Relaxed surfaces of La2MgPtO6 (P21/c)

Miller indices refer to the conventional cell with roughly a = 5.6 Å, b = 5.7 Å, c = 9.7 Å, beta = 125.2°. A slab's termination, or an adsorbate's site, needn't be the most stable one. Unless it was free, the lattice is the bulk crystal's, which may come from another functional.

A (111) slab (16 La, 8 Mg, 48 O and 8 Pt atoms), relaxed in r2SCAN:
80
Lattice="7.9415 0 0 -0.0731 11.2145 0 0 0 26.5167" pbc="T T F"
O 7.818 4.631 8.011
O 3.846 6.448 8.136
O -0.001 10.275 8.129
O 3.947 0.778 8.172
O 5.97 8.344 8.628
La 5.868 5.683 8.949
La 6.01 0.063 9.034
O 6.025 2.543 9.038
La 1.898 5.7 8.978
Mg 3.976 2.572 9.058
Pt 0.058 2.97 9.075
Mg 4.005 8.205 9.109
Pt 7.841 8.559 9.108
O 2.064 3.284 9.169
La 2.078 11.053 9.188
O 1.979 8.527 9.376
O 0.358 1.22 10.145
O 7.685 6.772 10.148
O 4.266 9.97 10.215
O 4.408 4.33 10.297
O 3.778 1.621 10.816
O 7.754 3.845 10.781
O 4.251 7.237 10.824
O -0.055 9.404 10.856
O 2.038 5.556 11.4
La 1.954 2.901 11.745
Mg 0.1 0.032 11.825
O 6.047 0.38 11.819
La 5.779 2.837 11.792
Mg 0.047 5.627 11.837
Pt 4.003 5.559 11.874
La 2.165 8.329 11.921
O 2.034 10.762 11.866
Pt 4.002 11.151 11.864
La 6.083 8.256 12.009
O 5.98 5.605 12.291
O 3.743 3.921 13.039
O 0.252 7.262 13.008
O 4.299 9.522 13.022
O 0.474 1.575 13.076
O 3.614 6.759 13.441
O 3.835 1.072 13.509
O 0.344 4.413 13.478
O 7.656 10.026 13.495
O 6.049 2.729 14.225
La 5.945 0.078 14.508
La 1.923 0.005 14.595
Pt 0.085 2.775 14.643
Mg 4.041 2.707 14.68
La 6.25 5.497 14.724
O 5.982 7.954 14.698
Mg 3.987 8.302 14.692
Pt 0.012 8.398 14.653
O 1.98 8.786 14.651
La 2.133 5.433 14.772
O 2.05 2.778 15.117
O 7.778 1.097 15.692
O 4.274 4.489 15.736
O 0.309 6.713 15.7
O 4.07 10.145 15.66
O 7.621 4.004 16.219
O 7.69 9.578 16.302
O 4.344 1.562 16.369
O 3.729 7.114 16.371
O 2.035 11.022 17.14
O 2.023 5.05 17.347
La 1.936 8.496 17.328
Mg 0.083 0.129 17.408
Pt 4.03 5.364 17.442
Pt 4.115 10.989 17.409
La 2.189 2.634 17.539
Mg 0.111 5.762 17.459
O 6.004 5.791 17.479
La 6.019 8.271 17.483
La 6.161 2.651 17.568
O 5.986 11.204 17.889
O 0.14 7.556 18.345
O 0.241 1.886 18.381
O 4.015 9.273 18.388
O 4.211 3.703 18.506

A (111) slab (16 La, 8 Mg, 48 O and 8 Pt atoms), relaxed in r2SCAN:
80
Lattice="7.9415 0 0 -0.0731 11.2145 0 0 0 27.1878" pbc="T T F"
O 0.11 1.477 8.029
O 7.66 9.955 8.13
O 3.856 0.95 8.402
O 0.131 4.613 8.43
La 6.031 0.378 8.889
La 1.796 0.218 9.061
O 5.935 2.898 9.202
O 5.874 7.969 9.306
Pt 7.912 2.85 9.446
Pt 7.863 8.534 9.363
O 1.968 8.905 9.396
Mg 3.993 2.635 9.484
La 6.219 5.515 9.584
Mg 3.946 8.558 9.559
La 1.87 5.377 9.702
O 1.995 2.879 9.805
O 4.126 4.563 10.338
O 7.619 1.201 10.613
O 0.238 6.832 10.563
O 4.515 10.069 10.611
O 7.672 4.116 11.043
O 3.602 7.211 10.953
O 7.71 9.393 11.125
O 4.253 1.708 11.205
O 1.981 11.192 11.648
La 1.86 8.557 12.045
Pt 3.96 5.589 12.115
O 5.929 6.049 12.137
La 5.737 8.494 12.126
Mg 0.055 0.003 12.175
O 1.998 5.133 12.158
Pt 3.946 11.205 12.183
La 2.18 2.663 12.269
La 6.162 2.653 12.268
Mg -0.017 5.641 12.292
O 5.984 0.014 12.699
O 4.304 3.95 13.253
O 3.66 9.539 13.334
O 0.267 1.687 13.387
O 0.461 7.213 13.424
O 3.551 1.155 13.764
O 3.744 6.681 13.801
O 7.649 4.418 13.934
O 0.278 10.044 13.854
O 5.969 8.355 14.489
Mg 4.028 2.727 14.896
La 1.831 5.705 14.919
La 5.79 5.715 14.92
O 2.013 3.235 15.03
Pt -0.008 8.377 15.004
Mg 3.956 8.365 15.013
O 6.023 2.319 15.051
Pt 0.051 2.779 15.072
La 2.078 11.026 15.143
La 6.143 11.088 15.062
O 1.957 8.391 15.54
O 7.7 6.66 15.983
O 4.281 4.252 16.145
O 4.169 10.189 16.063
O 0.41 1.158 16.235
O 3.773 1.536 16.625
O 4.333 7.167 16.575
O 7.364 9.514 16.577
O 7.826 3.806 16.85
O 2.017 5.489 17.383
La 2.141 2.991 17.486
La 5.733 2.854 17.604
Mg -0.008 11.025 17.628
Pt 4.04 5.518 17.742
Mg 0.018 5.734 17.704
O 1.97 10.678 17.792
Pt 4.016 11.049 17.825
O 6.079 0.4 17.882
O 6.018 5.47 17.985
La 2.215 8.151 18.127
La 5.922 7.99 18.299
O 3.88 3.755 18.758
O 0.155 7.418 18.786
O 4.22 9.628 19.058
O 3.902 6.892 19.159

A (010) slab (8 La, 4 Mg, 24 O and 4 Pt atoms), relaxed in r2SCAN:
40
Lattice="5.589 0 0 0.0022 7.917 0 0 0 26.505" pbc="T T F"
O 3.817 3.785 8.043
O 3.607 0.069 8.117
La 2.909 5.952 8.843
O 0.402 1.973 8.945
Mg 5.39 0.074 9.056
Pt 5.518 3.915 9.054
O 5.269 5.936 9.121
La 2.822 1.922 9.17
O 1.645 4.257 10.152
O 1.599 7.571 10.232
O 4.6 3.738 10.75
O 4.463 0.336 10.784
La 0.136 5.971 11.601
O 2.404 1.975 11.728
Mg 2.796 3.957 11.816
Pt 2.813 0.012 11.853
O 3.264 5.958 11.898
La 0.037 1.957 12.108
O 1.193 4.3 13.041
O 1.22 7.597 13.059
O 4.013 3.638 13.446
O 3.986 0.342 13.464
La 2.832 5.916 14.397
O 0.468 1.999 14.607
Pt 0.02 3.97 14.652
Mg 0.003 7.915 14.689
O 5.2 5.934 14.777
La 2.929 2.013 14.904
O 1.669 4.295 15.721
O 1.807 7.696 15.755
O 4.393 3.612 16.273
O 4.438 0.298 16.353
La 0.029 5.881 17.335
O 2.473 1.977 17.384
Mg 2.597 4.032 17.449
Pt 2.724 7.874 17.451
O 3.197 5.931 17.56
La 0.113 1.994 17.662
O 0.814 4.027 18.388
O 1.023 7.743 18.462

A (10-1) slab (8 La, 4 Mg, 24 O and 4 Pt atoms), relaxed in r2SCAN:
40
Lattice="5.6418 0 0 0 7.917 0 0 0 26.3978" pbc="T T F"
O 1.029 0.039 8.046
O 0.817 3.754 8.109
O 2.776 5.874 8.614
La 0.207 5.803 8.931
La 5.563 1.903 8.975
Pt 2.75 7.795 9.029
Mg 2.616 3.897 9.051
O 2.959 1.925 9.325
O 4.485 7.534 10.123
O 4.401 4.257 10.236
O 1.657 4.297 10.741
O 1.827 7.735 10.739
O 0.139 1.989 11.342
La 3.139 5.913 11.748
La 2.678 2.01 11.825
Pt 0.019 3.945 11.82
Mg 0.009 7.914 11.791
O 5.598 5.92 12.253
O 4.045 0.36 12.992
O 4.063 3.606 13.007
O 1.242 0.349 13.391
O 1.224 3.595 13.405
O 2.777 5.951 14.145
Pt 2.84 0.009 14.577
La 5.499 1.945 14.573
Mg 2.83 3.957 14.607
La 0.318 5.959 14.649
O 2.96 1.965 15.056
O 4.648 4.137 15.659
O 4.478 7.574 15.656
O 1.58 7.614 16.162
O 1.664 4.338 16.275
O 0.138 2.03 17.072
Mg 5.437 0.058 17.347
La 2.742 2.052 17.423
Pt 5.571 4.077 17.368
La 3.028 6.068 17.466
O 5.597 5.998 17.784
O 3.638 0.2 18.289
O 3.85 3.916 18.351
